Relaxed structures from a DFT study of interstitial H near the interface of HfO2/SiO2 on Si(110)

They can include metastable forms and reference structures, such as a clean host or a free molecule. Learned potentials proposed many of the starting structures, and made any amorphous part.

A periodic cell (H5Hf34O130Si122, charge +1), relaxed in r2SCAN:
291
Lattice="10.8885 0 0 0 11.549 0 -0.6497 0.8591 35.8661" pbc="T T T"
Si 2.384 5.876 0.169
Si 8.012 6.047 0.202
Si 6.763 3.987 0.292
Si 1.185 7.941 0.311
Si 6.678 7.999 0.253
Si 2.56 9.879 0.258
Si 7.886 10.047 0.338
Si 2.572 2.151 0.446
Si 1.227 0.236 0.543
Si 6.489 0.391 0.521
Si 8.092 2.068 0.492
Si 1.094 3.959 0.516
Si 3.918 5.979 2.07
Si 5.358 4.091 2.234
Si 9.327 5.995 2.215
Si 5.29 7.925 2.182
Si 3.885 9.823 2.232
Si 3.926 2.204 2.35
Si 10.712 7.932 2.261
Si 9.32 9.868 2.258
Si 5.175 0.229 2.398
Si 10.761 0.183 2.436
Si 9.428 2.111 2.394
Si 10.683 4.071 2.423
Si 2.582 5.999 4.103
Si 6.635 0.203 4.238
Si 7.982 2.134 4.242
Si 2.539 2.178 4.249
Si 6.655 4.087 4.199
Si 8.006 6.009 4.171
Si 1.18 7.905 4.191
Si 6.613 7.905 4.151
Si 2.556 9.81 4.196
Si 7.986 9.823 4.202
Si 1.241 0.205 4.293
Si 1.195 4.104 4.288
Si 5.273 0.213 6.145
Si 3.929 2.152 6.143
Si 5.284 4.077 6.116
Si 3.909 5.991 6.084
Si 9.353 6.001 6.114
Si 5.276 7.902 6.089
Si 10.735 7.906 6.137
Si 3.93 9.825 6.122
Si 9.355 9.824 6.135
Si 10.717 0.208 6.152
Si 9.362 2.144 6.168
Si 10.717 4.082 6.207
Si 1.222 0.205 8.024
Si 6.633 4.064 8.05
Si 7.986 5.995 8.028
Si 6.606 7.9 8.023
Si 6.627 0.216 8.065
Si 2.57 2.143 8.066
Si 7.995 2.142 8.098
Si 1.205 4.062 8.132
Si 2.576 5.975 8.062
Si 1.224 7.913 8.055
Si 2.58 9.833 8.063
Si 7.971 9.82 8.058
Si 9.409 6.005 9.901
Si 10.693 11.739 9.866
Si 3.89 2.148 10.019
Si 9.4 2.133 10.011
Si 5.308 4.037 10
Si 3.914 5.94 10.03
Si -0.142 7.926 9.966
Si 5.246 7.894 9.95
Si 3.909 9.836 10.03
Si 9.347 9.825 9.973
Si 5.267 11.763 9.985
Si -0.165 4.082 10.066
Si 1.121 11.742 11.75
Si 6.85 4.027 11.81
Si 8.088 6.001 11.801
Si 6.7 7.881 11.781
Si 2.366 2.178 11.852
Si 1.242 7.875 11.877
Si 8.029 9.829 11.941
Si 6.667 11.778 11.866
Si 8.11 2.065 11.985
Si 2.544 5.947 11.989
Si 2.518 9.852 11.969
Si 1.026 4.078 12.127
Si 5.368 4.1 13.539
Si 5.149 0.441 13.622
Si 3.825 2.344 13.607
Si 5.376 8.006 13.678
Si 4.094 9.926 13.747
Si -0.127 11.714 13.704
Si 4.063 6.008 13.809
Si 9.281 6 13.812
Si -0.074 7.786 13.789
Si 9.492 9.692 13.838
Si 9.23 1.901 14.118
Si 10.449 3.997 14.161
O 1.24 11.848 14.681
H 5.857 0.707 14.878
H 8.288 6.221 14.902
O 6.352 8.33 14.964
O 3.276 2.781 15.142
O 5.628 3.953 15.214
O 0.832 7.806 15.2
O 3.499 5.479 15.307
O 8.758 9.34 15.288
O 8.25 1.47 15.41
O 3.843 9.705 15.377
O 0.269 4.231 15.671
Si 4.1 4.033 15.85
Si 7.277 9.223 15.929
O 6.842 10.779 16.13
Si 1.248 11.533 16.253
O 0.417 10.153 16.416
Si 7.616 0.577 16.626
Si 0.915 8.621 16.583
Si 3.437 9.908 16.902
O 0.497 1.154 17.019
O 2.689 11.35 16.953
Si -0.106 4.505 17.206
O 2.41 8.677 17.21
O 4.045 3.92 17.447
O 9.433 5.399 17.373
O 7.2 8.475 17.35
O 6.533 1.411 17.53
O -0.055 8.014 17.701
O 8.787 11.646 17.654
O 1.092 5.248 18.019
O 10.43 3.178 18.061
O 4.526 9.915 18.106
Si 0.479 1.927 18.409
Si 8.658 5.751 18.722
O 7.065 5.868 18.656
O 1.942 2.302 19.025
Si 6.519 1.794 19.108
O 8.984 7.326 19.193
Hf 6.857 7.927 19.168
Si 10.484 8.002 19.254
O 7.316 3.156 19.352
Hf 3.647 3.702 19.35
Hf 9.131 11.136 19.501
Si 1.267 5.551 19.622
O -0.105 1.012 19.657
O 4.773 7.896 19.669
Si 4.214 9.47 19.652
O 5.009 2.044 19.759
O 2.855 5.586 19.874
O 7.711 9.618 19.881
O 7.267 0.609 19.979
O 0.593 6.984 20.014
O 10.379 9.443 19.992
O 9.011 4.977 20.106
O 2.717 9.78 20.133
O 0.603 4.366 20.498
O 5.028 4.754 20.511
Hf 7.006 4.539 20.731
O 5.206 10.121 20.75
O 6.693 6.703 21.021
Hf 1.615 1.459 21.079
O 3.004 2.941 21.155
Hf 4.48 6.614 21.391
Hf 6.907 10.741 21.58
O 9.034 11.288 21.558
O 3.179 12.014 21.796
Hf 10.106 4.634 21.928
Hf 4.603 2.077 21.969
O 3.088 7.95 22.029
O 0.722 11.188 22.02
O 6.399 3.04 22.069
O 9.542 7.455 22.104
Hf 2.492 9.983 22.14
Hf 9.989 9.431 22.251
O 8.086 5.01 22.546
O 7.762 9.202 22.602
O 5.676 11.98 22.649
O 9.446 2.845 22.681
O 1.015 2.158 22.839
O 3.395 5.558 22.798
Hf 7.727 7.12 22.802
O 0.505 5.547 23.012
O 0.947 8.775 22.967
O 5.597 7.383 23.111
Hf 10.129 0.861 23.243
Hf 1.788 6.968 23.448
O 3.761 2.874 23.725
Hf 7.589 2.903 23.748
O 3.814 10.012 23.759
O 9.756 10.467 23.934
O 8.25 0.984 23.956
O 5.983 4.687 24.451
Hf 4.015 4.809 24.52
Hf 4.873 8.468 24.612
Hf 4.99 11.662 24.587
Hf 1.922 2.278 24.73
O 6.304 10.107 24.741
O 6.044 1.879 24.798
O 8.337 6.743 24.758
O 3.334 7.108 24.844
O 0.211 1.119 25.018
O 3.148 0.76 25.276
O 2.083 4.255 25.274
O 0.702 6.794 25.378
Hf 8.289 10.524 25.484
O 7.959 3.521 25.657
Hf 7.155 5.449 26
O 5.879 7.09 26.017
Hf 9.811 7.322 26.103
O 9.729 9.21 26.07
O 8.914 12.016 26.534
O 4.476 9.213 26.618
Hf 6.443 2.37 26.731
O 3.895 5.4 26.656
O 5.282 11.82 26.66
Hf 1.761 5.642 26.8
O 1.592 2.041 26.904
Hf -0.051 12.055 27.04
O 4.392 2.578 27.168
O 8.598 6.135 27.327
O 7.426 9.844 27.258
Hf 3.274 0.812 27.422
O 6.223 4.303 27.405
O 1.754 10.83 27.375
Hf 4.474 7.307 27.469
O 0.139 4.633 27.571
O 2.46 7.514 27.617
Hf 5.67 10.187 27.908
O -0.117 7.404 27.988
Hf 1.165 9.008 28.23
Hf 4.395 4.166 28.431
O 6.798 1.742 28.542
O 2.454 4.542 28.488
O -0.475 10.415 28.504
O -0.372 1.655 28.57
Hf 1.04 3.024 28.73
Hf 9.796 5.672 28.953
O 5.39 8.476 28.962
O 4.312 11.434 29.035
O 4.87 6.048 29.061
O 2.663 1.844 29.279
H 8.337 9.037 29.286
O 8.13 11.461 29.652
O 8.243 4.742 29.785
Si 9.552 10.778 29.802
Si 7.31 1.27 29.98
O 0.173 4.34 30.139
O 1.707 8.97 30.061
O 8.854 9.204 30.105
O 4.711 3.301 30.318
Hf 4.128 1.147 30.619
O 9.783 6.872 30.57
O 8.333 2.3 30.65
Hf 5.306 7.196 30.668
O 6.059 0.928 30.931
O -0.441 11.32 30.996
Si 8.156 3.839 31.118
O 7.2 7.466 31.123
Si 8.737 7.866 31.215
O 3.96 8.414 31.361
Si 2.362 8.492 31.484
O 0.379 2.293 31.604
Si 0.038 3.892 31.713
Si 5.166 4.054 31.734
O 4.749 5.591 31.736
O 6.769 3.982 31.922
O 1.778 7.034 31.868
O 9.391 4.144 32.144
O 3.314 11.744 32.119
Si -0.209 0.876 32.174
O 9.106 8.504 32.636
O 1.097 4.655 32.66
O 1.952 9.518 32.652
O 4.408 3.061 32.792
O 9.272 1.091 32.919
O 0.907 11.831 33.149
Si 1.262 6.208 33.154
Si 2.302 11.017 33.155
O -0.225 6.666 33.577
Si 9.601 7.786 34.017
Si 4.339 3.05 34.433
O 2.236 6.443 34.441
Si 8.941 1.15 34.502
O 8.365 7.051 34.749
O 2.784 10.916 34.703
O 8.121 2.497 34.886
O 2.792 3.077 34.894
O 5.111 4.409 34.895
H 5.126 8.845 34.926
O -0.582 8.902 34.937
O 8.16 11.326 34.883
O 5.016 1.685 34.992
O -0.525 1.263 35.216
H -0.5 4.666 35.236

A periodic cell (H5Hf34O130Si122, charge +1), relaxed in r2SCAN:
291
Lattice="10.8885 0 0 0 11.549 0 -0.6497 0.8591 35.8661" pbc="T T T"
Si 2.371 5.897 0.163
Si 6.714 7.962 0.236
Si 2.527 9.868 0.242
Si 7.998 5.967 0.33
Si 1.116 7.935 0.286
Si 7.896 10.037 0.289
Si 2.565 2.154 0.447
Si 6.731 3.947 0.357
Si 1.218 0.24 0.532
Si 6.482 0.371 0.486
Si 8.091 2.04 0.478
Si 1.092 3.966 0.505
Si 3.906 5.977 2.068
Si 5.298 7.911 2.163
Si 3.868 9.798 2.215
Si 9.302 9.866 2.24
Si 5.322 4.067 2.269
Si 9.316 5.982 2.303
Si 10.689 7.928 2.268
Si 5.167 0.206 2.371
Si 10.752 0.174 2.427
Si 9.42 2.101 2.386
Si 3.908 2.177 2.358
Si 10.68 4.06 2.421
Si 2.571 5.992 4.102
Si 6.619 0.192 4.225
Si 7.97 2.123 4.235
Si 6.639 4.075 4.22
Si 7.985 6 4.228
Si 1.169 7.899 4.191
Si 6.6 7.9 4.152
Si 2.553 9.797 4.193
Si 7.975 9.817 4.192
Si 1.228 0.187 4.289
Si 2.526 2.157 4.256
Si 1.191 4.09 4.286
Si 5.265 0.205 6.14
Si 10.707 0.197 6.15
Si 3.917 2.14 6.149
Si 5.268 4.066 6.13
Si 3.898 5.985 6.085
Si 9.346 5.992 6.148
Si 5.264 7.897 6.091
Si 10.725 7.9 6.141
Si 3.92 9.819 6.124
Si 9.342 9.816 6.13
Si 9.352 2.134 6.162
Si 10.71 4.071 6.207
Si 1.211 0.199 8.024
Si 6.596 7.895 8.026
Si 6.619 0.21 8.061
Si 2.56 2.135 8.071
Si 7.988 2.136 8.097
Si 1.196 4.055 8.133
Si 6.624 4.057 8.059
Si 2.566 5.97 8.062
Si 7.976 5.989 8.052
Si 1.215 7.909 8.057
Si 2.571 9.829 8.066
Si 7.962 9.814 8.057
Si 9.401 6.003 9.918
Si 10.684 11.734 9.867
Si 3.883 2.143 10.022
Si 9.393 2.13 10.011
Si 5.3 4.033 10.007
Si 3.905 5.937 10.03
Si -0.149 7.925 9.97
Si 5.238 7.891 9.955
Si 3.902 9.833 10.034
Si 9.338 9.821 9.973
Si 5.261 11.76 9.983
Si -0.173 4.079 10.069
Si 6.846 4.026 11.814
Si 8.081 6.002 11.817
Si 6.691 7.881 11.789
Si 1.113 11.738 11.751
Si 2.357 2.175 11.853
Si 1.235 7.877 11.88
Si 8.023 9.827 11.943
Si 6.663 11.778 11.863
Si 8.106 2.064 11.987
Si 2.535 5.947 11.988
Si 2.514 9.852 11.976
Si 1.019 4.076 12.129
Si 5.359 4.102 13.536
Si 5.147 0.446 13.619
Si 3.818 2.344 13.605
Si 5.37 8.008 13.689
Si -0.131 11.711 13.707
Si 4.055 6.01 13.806
Si 9.278 6.003 13.824
Si -0.076 7.789 13.795
Si 9.485 9.691 13.843
Si 4.092 9.932 13.756
Si 9.228 1.901 14.121
Si 10.445 3.998 14.165
O 1.239 11.839 14.681
H 5.858 0.721 14.871
H 8.289 6.222 14.918
O 6.343 8.324 14.979
O 3.269 2.781 15.139
O 5.619 3.956 15.21
O 0.84 7.814 15.2
O 3.487 5.48 15.301
O 8.748 9.342 15.291
O 8.247 1.472 15.412
O 3.847 9.727 15.388
O 0.266 4.235 15.674
Si 4.09 4.035 15.844
Si 7.268 9.228 15.937
O 6.83 10.785 16.124
Si 1.242 11.536 16.255
O 0.414 10.155 16.425
Si 7.609 0.579 16.626
Si 0.922 8.625 16.586
Si 3.439 9.924 16.914
O 0.484 1.161 17.007
O 2.681 11.36 16.964
Si -0.113 4.509 17.209
O 2.417 8.687 17.214
O 4.038 3.929 17.441
O 9.425 5.403 17.374
O 7.197 8.495 17.366
O 6.533 1.417 17.533
O -0.047 8.009 17.7
O 8.776 11.637 17.652
O 1.084 5.249 18.025
O 10.417 3.182 18.06
O 4.531 9.936 18.116
Si 0.468 1.93 18.4
Si 8.656 5.756 18.726
O 7.062 5.874 18.666
O 1.932 2.308 19.012
Si 6.519 1.798 19.113
O 8.985 7.332 19.191
Hf 6.859 7.932 19.183
Hf 3.641 3.72 19.342
Si 10.486 8.004 19.252
O 7.32 3.156 19.366
Hf 9.122 11.131 19.5
O -0.114 1.012 19.646
Si 1.261 5.555 19.628
O 4.777 7.907 19.671
Si 4.227 9.485 19.662
O 5.005 2.059 19.751
O 2.85 5.596 19.872
O 7.712 9.613 19.919
O 7.256 0.605 19.984
O 0.59 6.99 20.021
O 10.38 9.444 19.988
O 9.008 4.985 20.111
O 2.725 9.79 20.13
O 0.595 4.375 20.507
O 5.025 4.762 20.509
Hf 7.005 4.549 20.737
O 5.216 10.123 20.774
O 6.693 6.716 21.035
Hf 1.613 1.464 21.06
O 2.99 2.959 21.141
Hf 4.481 6.626 21.395
O 9.037 11.287 21.55
Hf 6.913 10.756 21.614
O 3.178 12.028 21.791
Hf 4.596 2.103 21.946
Hf 10.1 4.655 21.94
O 3.09 7.958 22.036
O 0.723 11.202 21.996
O 6.393 3.059 22.083
O 9.533 7.446 22.114
Hf 2.478 9.994 22.13
Hf 9.987 9.428 22.246
O 8.076 5.022 22.546
O 5.661 12.02 22.634
O 9.436 2.871 22.709
O 7.792 9.219 22.658
O 1.005 2.173 22.811
O 3.401 5.568 22.798
Hf 7.725 7.113 22.831
O 0.512 5.553 23.021
O 0.942 8.776 22.951
O 5.597 7.386 23.125
Hf 10.131 0.877 23.214
Hf 1.785 6.979 23.457
O 3.775 2.878 23.72
Hf 7.577 2.898 23.767
O 3.767 10.016 23.762
O 8.216 0.954 23.878
O 9.815 10.499 23.915
O 5.995 4.66 24.473
Hf 4.027 4.816 24.513
Hf 4.927 11.687 24.546
Hf 4.861 8.492 24.611
Hf 1.894 2.305 24.712
O 6.249 10.133 24.653
O 8.332 6.675 24.779
O 6.064 1.856 24.856
O 3.324 7.104 24.864
O 0.173 1.178 25.003
O 3.09 0.78 25.238
O 2.1 4.282 25.26
O 0.682 6.818 25.386
Hf 8.255 10.541 25.373
O 7.964 3.494 25.683
Hf 7.144 5.416 26.037
O 5.878 7.079 26.015
O 9.649 9.186 25.994
Hf 9.781 7.315 26.128
O 8.865 12.031 26.451
O 4.478 9.22 26.611
O 5.165 11.781 26.605
O 3.935 5.397 26.659
Hf 6.483 2.29 26.778
Hf 1.774 5.671 26.778
O 1.601 2.071 26.877
Hf -0.128 12.083 27.016
O 7.365 9.898 27.105
O 4.441 2.53 27.247
O 1.714 10.839 27.337
Hf 3.219 0.795 27.399
O 8.559 6.138 27.371
Hf 4.464 7.342 27.446
O 6.275 4.225 27.485
O 0.138 4.703 27.561
O 2.44 7.53 27.603
Hf 5.692 10.264 27.884
O -0.172 7.451 28.027
Hf 1.126 9.043 28.232
O 6.844 1.273 28.447
O -0.457 1.789 28.435
Hf 4.395 4.169 28.415
O 2.454 4.552 28.457
O -0.501 10.458 28.483
Hf 1.037 3.045 28.689
O 5.466 8.494 28.911
Hf 9.786 5.672 28.97
O 4.242 11.425 29.026
O 4.817 6.088 29.082
O 2.627 1.858 29.275
H 7.365 8.454 29.736
O 8.234 4.697 29.796
Si 9.702 10.718 29.93
O 8.154 11.179 29.903
Si 7.348 1.047 29.966
O 1.801 9.019 30.025
O 0.189 4.329 30.13
O 4.732 3.324 30.313
O 8.345 2.195 30.486
Hf 4.109 1.153 30.587
Hf 5.381 7.217 30.602
O 7.414 7.972 30.581
O 9.782 6.749 30.666
O 9.708 9.297 30.674
O -0.249 11.691 30.788
O 6.041 0.89 30.896
Si 8.201 3.702 31.066
Si 9.001 7.994 31.235
O 4.017 8.351 31.305
Si 2.414 8.509 31.443
O 0.56 2.375 31.748
Si 0.094 3.925 31.721
Si 5.273 4.016 31.729
O 5.094 5.615 31.729
O 1.807 7.068 31.843
O 6.845 3.76 31.934
O 9.419 4.031 32.106
O 3.322 11.797 32.133
Si -0.12 0.958 32.164
O 2.07 9.518 32.635
O 1.127 4.728 32.653
O 4.404 3.141 32.796
O 8.696 8.138 32.799
O 9.324 1.113 32.876
Si 1.288 6.268 33.146
Si 2.33 11.027 33.157
O 0.893 11.759 33.152
O -0.204 6.705 33.547
Si 9.509 7.63 34.114
Si 4.331 3.076 34.434
O 2.252 6.503 34.436
Si 8.957 1.162 34.457
O 2.79 10.914 34.712
O 8.173 11.337 34.84
O 8.122 2.498 34.864
O 2.783 3.083 34.893
O 5.093 4.426 34.933
H 5.163 8.766 34.908
O 10.184 8.843 34.944
O 5.013 1.701 34.965
O 8.467 6.769 34.975
O -0.52 1.28 35.196
H -0.488 4.653 35.218

A periodic cell (H5Hf34O130Si122, charge +1), relaxed in r2SCAN:
291
Lattice="10.8885 0 0 0 11.549 0 -0.6497 0.8591 35.8661" pbc="T T T"
Si 2.397 5.815 0.148
Si 8.012 5.96 0.237
Si 6.703 7.936 0.246
Si 6.752 3.912 0.303
Si 1.182 7.873 0.313
Si 2.53 9.835 0.254
Si 7.909 9.988 0.332
Si 1.206 0.194 0.531
Si 6.502 0.323 0.524
Si 8.097 2.005 0.493
Si 2.57 2.095 0.454
Si 1.098 3.908 0.515
Si 3.922 5.929 2.061
Si 5.352 4.035 2.24
Si 9.326 5.942 2.243
Si 5.297 7.875 2.17
Si 3.883 9.772 2.216
Si 10.718 7.876 2.271
Si 9.324 9.813 2.262
Si 10.748 0.14 2.425
Si 5.179 0.174 2.398
Si 3.926 2.148 2.355
Si 9.423 2.07 2.399
Si 10.688 4.023 2.426
Si 2.588 5.957 4.1
Si 6.636 0.158 4.24
Si 7.979 2.094 4.248
Si 6.653 4.044 4.205
Si 8.003 5.967 4.19
Si 1.185 7.861 4.199
Si 6.61 7.864 4.151
Si 2.56 9.767 4.189
Si 7.988 9.778 4.204
Si 1.239 0.16 4.28
Si 2.539 2.131 4.252
Si 1.201 4.061 4.29
Si 5.275 0.178 6.147
Si 10.72 0.172 6.146
Si 3.929 2.115 6.147
Si 5.283 4.041 6.121
Si 3.91 5.957 6.085
Si 9.355 5.967 6.127
Si 5.276 7.869 6.092
Si 10.738 7.871 6.144
Si 3.929 9.792 6.122
Si 9.357 9.789 6.138
Si 9.364 2.109 6.169
Si 10.72 4.048 6.21
Si 7.987 5.97 8.038
Si 6.607 7.875 8.028
Si 1.223 11.727 8.023
Si 2.571 2.116 8.07
Si 7.999 2.116 8.101
Si 1.207 4.036 8.135
Si 6.636 4.037 8.053
Si 2.578 5.949 8.063
Si 1.226 7.887 8.062
Si 2.582 9.807 8.066
Si 7.974 9.794 8.062
Si 6.63 11.738 8.067
Si 9.411 5.989 9.91
Si 10.697 11.719 9.868
Si 3.893 2.129 10.023
Si 9.404 2.115 10.014
Si 5.31 4.019 10.004
Si 3.916 5.923 10.031
Si -0.138 7.91 9.974
Si 5.249 7.877 9.959
Si 3.911 9.818 10.036
Si 9.35 9.807 9.977
Si 5.27 11.745 9.986
Si -0.164 4.065 10.071
Si 6.855 4.017 11.812
Si 8.091 5.993 11.81
Si 6.7 7.873 11.796
Si 1.123 11.728 11.754
Si 2.366 2.166 11.854
Si 1.244 7.868 11.887
Si 8.034 9.818 11.948
Si 6.673 11.768 11.866
Si 8.115 2.055 11.99
Si 2.545 5.939 11.99
Si 2.526 9.842 11.981
Si 1.029 4.069 12.132
Si 5.37 4.098 13.536
Si 5.157 0.444 13.619
Si 3.826 2.341 13.606
Si 5.382 8.006 13.7
Si -0.124 11.71 13.71
Si 4.066 6.007 13.806
Si 9.286 6 13.819
Si -0.067 7.788 13.804
Si 4.103 9.93 13.764
Si 9.492 9.69 13.851
Si 9.235 1.9 14.125
Si 10.451 3.997 14.166
O 1.245 11.844 14.685
H 5.871 0.726 14.868
H 8.29 6.215 14.909
O 6.35 8.324 14.996
O 3.278 2.777 15.142
O 5.628 3.953 15.212
O 0.849 7.819 15.211
O 3.495 5.477 15.3
O 8.753 9.349 15.301
O 8.255 1.48 15.421
O 3.86 9.735 15.399
O 0.263 4.244 15.679
Si 4.099 4.033 15.843
Si 7.272 9.24 15.945
O 6.833 10.797 16.128
Si 1.248 11.546 16.259
O 0.423 10.164 16.433
Si 7.612 0.59 16.633
Si 0.934 8.635 16.594
Si 3.449 9.938 16.923
O 0.488 1.171 17.01
O 2.687 11.373 16.969
Si -0.122 4.522 17.211
O 2.427 8.701 17.225
O 4.046 3.936 17.441
O 9.415 5.416 17.376
O 7.199 8.525 17.387
O 6.541 1.43 17.547
O -0.035 8.02 17.71
O 8.776 11.64 17.661
O 1.072 5.263 18.031
O 10.41 3.193 18.061
O 4.54 9.959 18.128
Si 0.468 1.946 18.4
Si 8.653 5.781 18.729
O 7.057 5.9 18.686
O 1.931 2.329 19.012
Si 6.523 1.816 19.125
O 8.985 7.356 19.19
Hf 6.859 7.96 19.201
Hf 3.645 3.747 19.342
Si 10.49 8.02 19.259
O 7.321 3.176 19.378
Hf 9.13 11.145 19.508
O -0.113 1.028 19.648
Si 1.253 5.566 19.634
O 4.775 7.931 19.683
Si 4.237 9.514 19.677
O 5.008 2.082 19.761
O 2.843 5.612 19.872
O 7.262 0.623 19.998
O 0.582 6.999 20.034
O 10.389 9.461 19.995
O 7.724 9.622 19.967
O 9.008 5.013 20.114
O 2.738 9.834 20.142
O 0.587 4.386 20.514
O 5.021 4.796 20.519
Hf 7.001 4.581 20.737
O 5.234 10.138 20.79
Hf 1.618 1.487 21.058
O 2.988 2.988 21.138
O 6.685 6.754 21.06
Hf 4.483 6.664 21.416
Hf 6.925 10.79 21.641
O 9.05 11.306 21.553
O 3.18 12.062 21.82
Hf 10.095 4.691 21.943
Hf 4.59 2.147 21.954
O 3.085 7.987 22.032
O 0.732 11.233 21.986
O 6.389 3.091 22.085
O 9.515 7.477 22.115
Hf 2.477 10.022 22.142
Hf 9.995 9.455 22.254
O 8.064 5.051 22.543
O 5.647 12.052 22.621
O 9.431 2.91 22.719
O 7.827 9.279 22.748
O 1.001 2.205 22.803
O 3.404 5.604 22.819
Hf 7.718 7.141 22.851
O 0.513 5.589 23.018
O 0.942 8.8 22.952
Hf 10.141 0.915 23.197
O 5.598 7.454 23.156
Hf 1.789 7.009 23.47
O 3.755 2.915 23.73
O 8.193 0.956 23.823
Hf 7.572 2.915 23.758
O 3.737 10.024 23.798
O 9.879 10.556 23.919
O 5.974 4.685 24.489
Hf 4.01 4.848 24.538
Hf 4.881 11.717 24.515
O 6.21 10.18 24.629
Hf 1.872 2.347 24.722
Hf 4.867 8.527 24.671
O 6.04 1.879 24.828
O 8.33 6.623 24.771
O 3.331 7.147 24.883
O 0.137 1.244 24.997
O 3.052 0.8 25.226
O 2.096 4.318 25.299
Hf 8.239 10.562 25.267
O 0.701 6.843 25.377
O 7.943 3.493 25.683
O 9.565 9.138 25.893
O 5.884 7.096 26.043
Hf 7.143 5.413 26.052
Hf 9.774 7.294 26.108
O 8.831 12.033 26.403
O 5.136 11.803 26.58
Hf 6.423 2.305 26.746
O 3.924 5.453 26.691
O 4.546 9.244 26.744
Hf 1.753 5.726 26.822
O 1.571 2.073 26.864
O 7.355 9.93 27.006
Hf -0.174 12.089 27.001
O 4.384 2.558 27.225
O 1.668 10.846 27.337
Hf 3.172 0.784 27.391
O 8.535 6.168 27.385
O 6.25 4.217 27.48
O 0.129 4.704 27.549
Hf 4.491 7.346 27.484
O 2.476 7.57 27.661
Hf 5.807 10.434 27.919
O -0.125 7.414 27.97
Hf 1.083 9.046 28.25
O 6.676 1.239 28.421
O -0.49 1.777 28.434
Hf 4.375 4.18 28.423
O 10.303 10.433 28.406
O 2.44 4.566 28.478
Hf 1.004 3.044 28.659
H 6.746 8.252 28.825
O 5.813 8.493 28.947
Hf 9.768 5.653 28.989
O 4.169 11.396 29.016
O 4.913 6.1 29.085
O 2.563 1.828 29.254
O 8.236 4.608 29.718
O 7.934 11.144 29.722
Si 9.442 10.546 29.786
Si 7.213 1.034 29.944
O 0.159 4.27 30.124
O 1.602 8.975 30.09
O 9.157 9.039 30.203
O 4.648 3.273 30.301
O 8.238 2.142 30.467
Hf 4.004 1.111 30.587
O 9.785 6.675 30.682
Hf 5.357 7.058 30.781
O -0.555 11.405 30.812
O 5.939 0.869 30.904
Si 8.14 3.669 31.021
O 7.248 7.408 31.072
O 3.942 8.344 31.102
Si 8.807 7.833 31.207
Si 2.36 8.418 31.426
O 0.412 2.21 31.629
Si 0.029 3.796 31.692
Si 5.167 3.933 31.736
O 4.793 5.49 31.817
O 1.824 6.949 31.844
O 6.767 3.823 31.851
Si -0.273 0.792 32.09
O 9.354 3.946 32.072
O 3.211 11.72 32.095
O 1.065 4.591 32.639
O 9.028 8.366 32.712
O 2.098 9.384 32.679
O 4.4 2.964 32.796
O 9.23 1.05 32.878
O 0.775 11.591 33.041
Si 1.271 6.139 33.134
Si 2.243 10.932 33.128
O -0.195 6.608 33.589
Si 9.587 7.675 34.053
Si 4.337 2.969 34.441
O 2.254 6.363 34.422
Si 8.957 1.106 34.472
O 2.712 10.916 34.682
O 8.405 6.885 34.819
O 8.138 2.446 34.891
O 2.791 3.006 34.901
O 5.113 4.33 34.892
H 5.148 8.78 34.919
O 8.192 11.283 34.89
O 5.02 1.609 34.998
O -0.614 8.811 34.971
O -0.485 1.227 35.147
H -0.497 4.6 35.239
